Relaxed structures from a DFT study of Al on Sn's site next to Nb on Sn's site in SnO2 (P42/mnm)

They can include metastable forms, forms that only their symmetry keeps from distorting, and reference structures, such as a clean host or a free molecule. Many lattices were held, and may come from another functional. Learned potentials proposed many of the starting structures, and made any amorphous part.

A supercell with the defect (1 Al, 1 Nb, 80 O and 38 Sn atoms), relaxed in r2SCAN:
120
Lattice="9.5191 -4.7596 -6.4013 -4.7596 -9.5191 6.4013 -9.5191 4.7596 -6.4013" pbc="T T T"
O 0.889 -0.891 -11.205
Nb 0 0 -9.738
O 1.442 -3.313 -9.611
O -1.418 -1.414 -9.604
O -3.301 1.462 -9.608
O 0.899 -0.904 -8.093
O -3.834 -5.685 -7.997
O -0.933 -3.828 -8.007
O 3.828 -3.831 -8.003
Sn -2.391 -2.378 -8.007
Sn 2.362 -2.381 -8.009
O -3.832 -0.91 -8.011
O -5.701 0.946 -8.001
O -3.39 -8.151 -6.38
O -1.479 -6.244 -6.407
O 3.306 -6.212 -6.399
Sn -4.756 -4.759 -6.399
Sn -0.021 -4.771 -6.404
Sn 4.756 -4.747 -6.399
O -3.303 -3.3 -6.401
O 1.428 -3.295 -6.409
O 6.209 -3.293 -6.387
O -6.218 -1.448 -6.403
O -1.453 -1.449 -6.419
Sn -4.765 0.016 -6.407
Sn 0.001 0 -6.42
O -8.062 1.442 -6.388
O -3.281 1.448 -6.411
O -5.647 -8.629 -4.804
O -0.932 -8.617 -4.793
O 3.845 -8.593 -4.805
Sn -2.412 -7.185 -4.83
Sn -7.134 -7.135 -4.803
Sn 2.38 -7.139 -4.802
Sn 7.172 -7.094 -4.83
O -3.834 -5.692 -4.797
O 0.915 -5.686 -4.804
O 5.692 -5.662 -4.793
O -5.67 -3.823 -4.799
O -0.939 -3.841 -4.806
O 3.818 -3.825 -4.803
Sn -7.139 -2.38 -4.8
Sn -2.383 -2.374 -4.797
Sn 2.357 -2.373 -4.8
O -8.608 -0.937 -4.798
O -3.834 -0.918 -4.808
O 0.912 -0.918 -4.798
O -5.676 0.93 -4.797
Sn -7.144 2.375 -4.803
O -1.458 -10.981 -3.207
Sn 0.018 -9.541 -3.199
Sn 4.776 -9.512 -3.203
O -3.341 -8.105 -3.202
O 1.46 -8.07 -3.202
O 6.234 -8.039 -3.223
O -6.201 -6.207 -3.21
O -1.474 -6.24 -3.223
O 3.3 -6.209 -3.202
Sn -9.526 -4.763 -3.198
Sn -0.016 -4.767 -3.203
Sn -4.739 -4.74 -3.199
Sn 4.742 -4.738 -3.199
O -8.065 -3.307 -3.198
O -3.287 -3.282 -3.177
O 1.431 -3.295 -3.194
O -10.991 -1.478 -3.177
O -6.213 -1.453 -3.198
O -1.446 -1.446 -3.208
Sn -9.539 -0.02 -3.198
Sn -4.753 0.003 -3.198
O -3.282 1.445 -3.196
Sn 0 0 -3.148
O -5.658 -8.615 -1.692
Sn 2.426 -11.937 -1.588
O 0.942 -10.466 -1.599
O -0.927 -8.609 -1.61
O 3.851 -8.583 -1.604
Sn -7.121 -7.138 -1.608
Sn -2.368 -7.141 -1.606
Sn 2.38 -7.139 -1.601
O -8.587 -5.688 -1.601
O -3.826 -5.692 -1.605
O 0.91 -5.695 -1.603
O -10.455 -3.853 -1.591
O -5.677 -3.833 -1.596
O -0.925 -3.834 -1.596
Sn -11.953 -2.439 -1.573
Sn -7.139 -2.38 -1.599
Sn -2.325 -2.321 -1.573
Sn 2.334 -2.342 -1.588
O -8.601 -0.926 -1.596
O -3.823 -0.907 -1.591
O 0.889 -0.893 -1.502
Al 0 0 -0.071
O -1.478 -10.967 -0.01
O 3.303 -10.961 0.013
Sn 0.006 -9.535 -0.006
O -3.306 -8.07 -0.017
O 1.459 -8.072 -0.001
O -10.968 -6.226 0.014
O -6.187 -6.224 -0.008
O -1.456 -6.22 0
Sn -9.515 -4.772 0.003
Sn -0.003 -4.76 0.002
Sn -4.738 -4.748 -0.003
O -8.065 -3.307 0.002
O -3.28 -3.275 -0.006
O -1.369 -1.368 0.022
O 0.918 -10.449 1.605
O -5.671 -8.602 1.603
O -0.925 -8.601 1.593
Sn -7.116 -7.147 1.601
Sn -2.376 -7.146 1.604
O -8.577 -5.694 1.598
O -3.82 -5.679 1.596
O -0.925 -3.827 1.605
O -1.477 -10.965 3.205
O -3.313 -8.074 3.194
O -6.19 -6.224 3.207
O -5.648 -8.626 4.899

A supercell with the defect (1 Nb, 80 O and 39 Sn atoms, charge +1), relaxed in r2SCAN:
120
Lattice="9.5191 -4.7596 -6.4013 -4.7596 -9.5191 6.4013 -9.5191 4.7596 -6.4013" pbc="T T T"
O 0.91 -0.908 -11.278
O 1.446 -3.289 -9.612
O -1.441 -1.447 -9.622
Sn 0.001 0 -9.595
O -3.287 1.442 -9.614
O -3.841 -5.696 -7.995
O -0.922 -3.835 -8.004
O 3.839 -3.833 -8.008
Sn -2.372 -2.381 -8.001
Sn 2.383 -2.379 -8.004
O -3.819 -0.927 -8.006
O 0.926 -0.924 -8.007
O -5.666 0.916 -8.004
O -3.342 -8.097 -6.402
O -1.464 -6.217 -6.401
O 3.304 -6.214 -6.402
Sn -4.761 -4.751 -6.402
Sn 0.004 -4.758 -6.401
Sn 4.751 -4.756 -6.402
O -3.299 -3.305 -6.401
O 1.459 -3.303 -6.402
O 6.208 -3.299 -6.402
O -6.21 -1.458 -6.402
O -1.447 -1.456 -6.402
Sn -4.746 -0.013 -6.402
Sn 0 0 -6.402
O -8.056 1.448 -6.402
O -3.301 1.452 -6.402
O -5.669 -8.611 -4.877
O -0.941 -8.598 -4.812
O 3.838 -8.595 -4.8
Sn 7.133 -7.15 -4.799
Sn -7.16 -7.119 -4.806
Sn -2.374 -7.129 -4.8
Sn 2.38 -7.139 -4.801
O -3.841 -5.697 -4.808
O 0.921 -5.684 -4.799
O 5.701 -5.681 -4.812
O -5.684 -3.837 -4.799
O -0.922 -3.834 -4.799
O 3.839 -3.834 -4.795
Sn -7.139 -2.38 -4.801
Sn -2.371 -2.381 -4.802
Sn 2.383 -2.38 -4.799
O -8.595 -0.923 -4.799
O -3.819 -0.927 -4.796
O 0.926 -0.925 -4.797
O -5.667 0.917 -4.8
Sn -7.119 2.36 -4.806
O -1.472 -10.962 -3.213
Sn -0.009 -9.509 -3.205
Sn 4.759 -9.521 -3.198
O -3.319 -8.072 -3.22
O 1.45 -8.061 -3.202
O 6.222 -8.066 -3.197
O -6.206 -6.231 -3.211
O -1.463 -6.213 -3.197
O 3.309 -6.217 -3.202
Sn -4.76 -4.761 -3.204
Sn 0 -4.758 -3.198
Sn 4.769 -4.77 -3.205
Sn -9.528 -4.75 -3.197
O -8.069 -3.302 -3.2
O -3.297 -3.306 -3.205
O 1.446 -3.289 -3.191
O -10.982 -1.453 -3.205
O -6.21 -1.458 -3.2
O -1.441 -1.447 -3.181
Sn -9.519 0.001 -3.203
Sn -4.751 -0.01 -3.197
Sn 0.001 -0.001 -3.21
O -3.287 1.442 -3.189
Sn 2.358 -11.878 -1.596
O 0.907 -10.435 -1.602
O -5.685 -8.595 -1.607
O -0.941 -8.592 -1.605
O 3.835 -8.596 -1.603
Sn -7.142 -7.14 -1.603
Sn -2.388 -7.138 -1.6
Sn 2.38 -7.139 -1.601
O -8.598 -5.686 -1.607
O -3.837 -5.684 -1.603
O 0.924 -5.682 -1.603
O -10.46 -3.838 -1.59
O -5.681 -3.835 -1.602
O -0.919 -3.822 -1.594
Sn -11.892 -2.369 -1.602
Sn -7.139 -2.38 -1.601
Sn -2.387 -2.391 -1.602
Sn 2.401 -2.4 -1.596
O -8.598 -0.924 -1.602
O -3.818 -0.921 -1.59
O 0.91 -0.909 -1.525
O -1.458 -10.971 0
O 3.296 -10.967 0
Sn -0.014 -9.506 0
O -3.312 -8.062 0
O 1.449 -8.06 0
O -10.967 -6.221 0
O -6.218 -6.217 0
O -1.461 -6.214 0
Sn -9.51 -4.763 0
Sn -4.764 -4.761 0
Sn 0.001 -4.768 0
O -8.064 -3.305 0
O -3.296 -3.302 0
O -1.418 -1.422 0
Nb -0.001 0 -0.001
O 0.907 -10.436 1.602
O -5.685 -8.595 1.605
O -0.941 -8.592 1.605
Sn -7.142 -7.14 1.602
Sn -2.388 -7.138 1.599
O -8.598 -5.686 1.607
O -3.837 -5.684 1.602
O -0.919 -3.822 1.593
O -1.472 -10.961 3.212
O -3.319 -8.072 3.22
O -6.206 -6.231 3.211
O -5.67 -8.611 4.876
